Relaxed structures: LiBaAlF6

Films of LiBaAlF6 with (11-20) faces were cut to different thicknesses. Each has the bulk's composition, and bare surfaces. The in-plane lattice was held at the bulk's, and all atoms relaxed.

The (11-20) surface of LiBaAlF6 (P312), 5.1 Å film, relaxed in r2SCAN (VASP):
18
Lattice="5.4996 0 0 0 8.8696 0 0 0 17.7592" pbc="T T F"
F 4.286 8.256 6.489
F 4.631 2.928 7.152
F 3.94 5.967 7.646
Li 5.196 4.512 7.709
F 0.818 6.199 7.781
Al 5.026 7.38 7.762
Ba 2.986 1.333 7.861
F 0.701 8.687 8.096
F 1.429 3.52 8.612
F 4.071 7.955 9.147
F 4.799 4.252 9.663
Ba 2.513 5.768 9.898
F 4.681 1.764 9.978
Al 0.473 2.945 9.997
Li 0.304 0.077 10.05
F 1.56 1.532 10.113
F 0.869 7.363 10.607
F 1.213 3.821 11.27

The (11-20) surface of LiBaAlF6 (P312), 5.1 Å film, relaxed in PBEsol (VASP):
18
Lattice="5.4372 0 0 0 8.9177 0 0 0 17.7592" pbc="T T F"
F 4.199 8.327 6.504
F 4.499 2.953 7.125
F 3.881 6.004 7.625
Li 5.126 4.517 7.678
F 0.826 6.238 7.77
Al 4.966 7.426 7.755
Ba 2.964 1.327 7.901
F 0.707 8.74 8.088
F 1.403 3.516 8.583
F 4.034 7.975 9.176
F 4.73 4.281 9.671
Ba 2.473 5.786 9.859
F 4.611 1.779 9.989
Al 0.471 2.967 10.004
Li 0.312 0.058 10.081
F 1.556 1.545 10.134
F 0.939 7.412 10.635
F 1.238 3.868 11.255

The (11-20) surface of LiBaAlF6 (P312), 7.7 Å film, relaxed in r2SCAN (VASP):
27
Lattice="5.4996 0 0 0 8.8696 0 0 0 20.3336" pbc="T T F"
F 4.273 3.145 6.667
F 4.534 8.422 6.678
Ba 2.82 1.488 7.546
Li 5.061 4.418 7.644
F 4.004 6.077 7.558
Al 5.187 7.351 7.862
F 0.857 6.059 8.087
F 0.969 8.536 8.28
F 0.956 3.012 8.623
F 4.348 7.787 9.345
F 4.413 4.138 9.425
F 4.406 1.602 9.59
Li 0 0.163 10.167
Al 0 2.928 10.167
Ba 2.75 5.889 10.167
F 1.094 1.602 10.744
F 1.086 4.138 10.909
F 1.152 7.787 10.988
F 4.544 3.012 11.711
F 4.53 8.536 12.054
F 4.643 6.059 12.247
Al 0.313 7.351 12.472
Li 0.438 4.418 12.689
Ba 2.679 1.488 12.787
F 1.496 6.077 12.776
F 1.227 3.145 13.667
F 0.966 8.422 13.656

The (11-20) surface of LiBaAlF6 (P312), 7.7 Å film, relaxed in PBEsol (VASP):
27
Lattice="5.4372 0 0 0 8.9177 0 0 0 20.3336" pbc="T T F"
F 4.155 3.163 6.641
F 4.408 8.463 6.674
Ba 2.786 1.494 7.558
Li 4.967 4.428 7.62
F 3.938 6.098 7.561
Al 5.105 7.398 7.856
F 0.862 6.122 8.105
F 0.935 8.617 8.244
F 0.929 3.011 8.596
F 4.335 4.15 9.434
F 4.27 7.828 9.356
F 4.328 1.604 9.601
Li 0 0.158 10.167
Al 0 2.936 10.167
Ba 2.719 5.92 10.167
F 1.109 1.604 10.733
F 1.102 4.15 10.9
F 1.167 7.828 10.977
F 4.508 3.011 11.737
F 4.502 8.617 12.089
F 4.576 6.122 12.229
Al 0.332 7.398 12.478
Li 0.47 4.428 12.713
Ba 2.651 1.494 12.775
F 1.499 6.098 12.772
F 1.282 3.163 13.692
F 1.029 8.463 13.659

The (11-20) surface of LiBaAlF6 (P312), 10.3 Å film, relaxed in r2SCAN (VASP):
36
Lattice="5.4996 0 0 0 8.8696 0 0 0 22.908" pbc="T T F"
F 4.845 8.495 6.615
F 4.3 3.073 6.793
F 3.981 6.137 7.473
Li 5.035 4.465 7.588
F 0.848 5.975 7.748
Ba 2.947 1.373 7.757
Al 5.25 7.341 7.804
F 1.125 8.291 8.507
F 1.406 3.217 8.87
F 4.283 7.882 9.172
F 4.833 1.659 9.442
F 4.679 4.229 9.474
Ba 2.603 5.862 9.832
Li 0.117 0.075 10.269
Al 0.246 2.975 10.256
F 1.303 1.621 10.892
F 1.141 4.236 11.179
F 0.867 7.355 11.21
F 4.633 2.92 11.698
F 4.359 8.671 11.728
F 4.196 6.056 12.016
Li 5.383 4.51 12.639
Al 5.254 7.41 12.652
Ba 2.897 1.427 13.076
F 0.821 8.664 13.434
F 0.666 6.094 13.466
F 1.216 3.447 13.736
F 4.094 7.652 14.038
F 4.375 3.856 14.401
Al 0.25 2.906 15.104
F 4.652 1.541 15.16
Ba 2.553 5.808 15.151
Li 0.465 0.03 15.32
F 1.518 1.702 15.435
F 1.2 7.507 16.115
F 0.655 4.06 16.293

The (11-20) surface of LiBaAlF6 (P312), 10.3 Å film, relaxed in PBEsol (VASP):
36
Lattice="5.4372 0 0 0 8.9177 0 0 0 22.908" pbc="T T F"
F 4.19 3.117 6.699
F 4.724 8.572 6.655
Li 4.931 4.495 7.543
F 3.906 6.199 7.463
Ba 2.897 1.428 7.693
F 0.837 6.002 7.794
Al 5.19 7.393 7.817
F 1.155 8.362 8.447
F 1.287 3.151 8.781
F 4.289 7.864 9.257
F 4.504 4.193 9.411
F 4.675 1.617 9.464
Ba 2.588 5.922 9.849
Al 0.172 2.973 10.213
Li 0.113 0.074 10.313
F 1.245 1.649 10.901
F 1.08 4.279 11.07
F 0.928 7.428 11.228
F 4.509 2.969 11.68
F 4.357 8.738 11.838
F 4.192 6.108 12.007
Li 5.324 4.533 12.594
Al 5.265 7.432 12.695
Ba 2.85 1.463 13.059
F 0.762 6.076 13.444
F 0.933 8.652 13.497
F 1.148 3.405 13.651
F 4.15 7.61 14.126
F 4.282 3.903 14.46
F 4.6 1.544 15.114
Al 0.247 2.934 15.091
Ba 2.54 5.887 15.215
Li 0.506 0.036 15.365
F 1.531 1.741 15.445
F 1.248 7.576 16.209
F 0.713 4.113 16.253
